Relaxed structures from a DFT study of these cases:
- Sb in place of one Ta atom 1.3 Å below the Al-terminated Al3Ta(110) surface
- Sb in place of one Ta atom 4.0 Å below the Al-terminated Al3Ta(110) surface

They can include metastable forms, forms that only their symmetry keeps from distorting, and reference structures, such as a clean host or a free molecule. Many lattices were held, and may come from another functional. Learned potentials proposed many of the starting structures, and made any amorphous part.

A slab (42 Al, 1 Sb and 11 Ta atoms), relaxed in rev-vdW-DF2 with the first 18 atoms held:
54
Lattice="8.5481 0 0 -4.2741 8.1571 0 0 0 24.4" pbc="T T F"
Al 2.137 1.359 5.5
Al 6.411 1.359 5.5
Al -2.137 4.079 5.5
Al 2.137 4.079 5.5
Al -2.137 6.798 5.5
Al 2.137 6.798 5.5
Ta 0 0 6.859
Al 4.274 0 6.859
Al 0 2.719 6.859
Ta 4.274 2.719 6.859
Ta 0 5.438 6.859
Al 4.274 5.438 6.859
Al 2.137 1.359 8.219
Al 6.411 1.359 8.219
Al -2.137 4.079 8.219
Al 2.137 4.079 8.219
Al -2.137 6.798 8.219
Al 2.137 6.798 8.219
Ta 4.274 0.009 9.598
Ta 0 2.71 9.6
Al 4.274 2.73 9.589
Al 0 5.438 9.589
Ta 4.274 5.438 9.633
Al 4.274 8.146 9.588
Al 2.137 1.359 10.929
Al 6.411 1.359 10.929
Al 2.147 4.087 10.945
Al 6.401 4.087 10.945
Al -2.147 6.788 10.946
Al 2.147 6.788 10.946
Al 4.274 0.012 12.283
Al 0 2.702 12.286
Ta 4.274 2.745 12.317
Ta 0 5.435 12.31
Ta 4.274 8.127 12.319
Al 4.274 5.438 12.508
Al 2.137 1.356 13.606
Al 6.411 1.356 13.606
Al 2.125 4.048 13.659
Al 6.423 4.049 13.659
Al -2.124 6.82 13.663
Al 2.124 6.82 13.663
Ta 4.274 0.047 14.95
Ta 0 2.666 14.953
Al 0 5.433 15.095
Al 4.274 2.872 15.196
Al 4.274 8.005 15.196
Al 2.14 1.367 16.227
Al 6.408 1.367 16.227
Al -1.876 4.045 16.438
Al 1.876 4.045 16.438
Al -1.843 6.841 16.458
Al 1.843 6.841 16.458
Sb 4.274 5.496 16.998

A slab (42 Al, 1 Sb and 11 Ta atoms), relaxed in rev-vdW-DF2 with the first 18 atoms held:
54
Lattice="8.5481 0 0 -4.2741 8.1571 0 0 0 24.4" pbc="T T F"
Al 2.137 1.359 5.5
Al 6.411 1.359 5.5
Al -2.137 4.079 5.5
Al 2.137 4.079 5.5
Al -2.137 6.798 5.5
Al 2.137 6.798 5.5
Ta 0 0 6.859
Al 4.274 0 6.859
Al 0 2.719 6.859
Ta 4.274 2.719 6.859
Ta 0 5.438 6.859
Al 4.274 5.438 6.859
Al 2.137 1.359 8.219
Al 6.411 1.359 8.219
Al -2.137 4.079 8.219
Al 2.137 4.079 8.219
Al -2.137 6.798 8.219
Al 2.137 6.798 8.219
Ta 4.274 0 9.639
Ta 0 2.699 9.626
Al 4.274 2.722 9.576
Al 0 5.435 9.576
Ta 4.274 5.458 9.626
Al 0 0 9.702
Al 2.135 1.384 10.926
Al 6.413 1.384 10.926
Al -2.139 6.773 10.926
Al 2.139 6.773 10.926
Al -2.137 4.079 10.956
Al 2.137 4.079 10.956
Al 4.274 0 12.335
Al 0 2.749 12.327
Ta 4.274 2.684 12.303
Al 4.274 5.408 12.327
Ta 0 5.473 12.303
Sb 0 0 13.333
Al -2.137 4.079 13.68
Al 2.137 4.079 13.68
Al 2.293 1.459 13.783
Al 6.255 1.459 13.783
Al -1.981 6.698 13.783
Al 1.98 6.698 13.784
Ta 4.274 0 15.057
Ta 0 2.621 15.052
Ta 4.274 5.536 15.052
Al 4.274 2.8 15.31
Al -0.001 5.357 15.31
Al -0.001 0 16.132
Al 2.228 1.389 16.428
Al 6.319 1.389 16.428
Al -2.138 4.079 16.376
Al 2.137 4.079 16.376
Al -2.046 6.769 16.428
Al 2.045 6.769 16.428
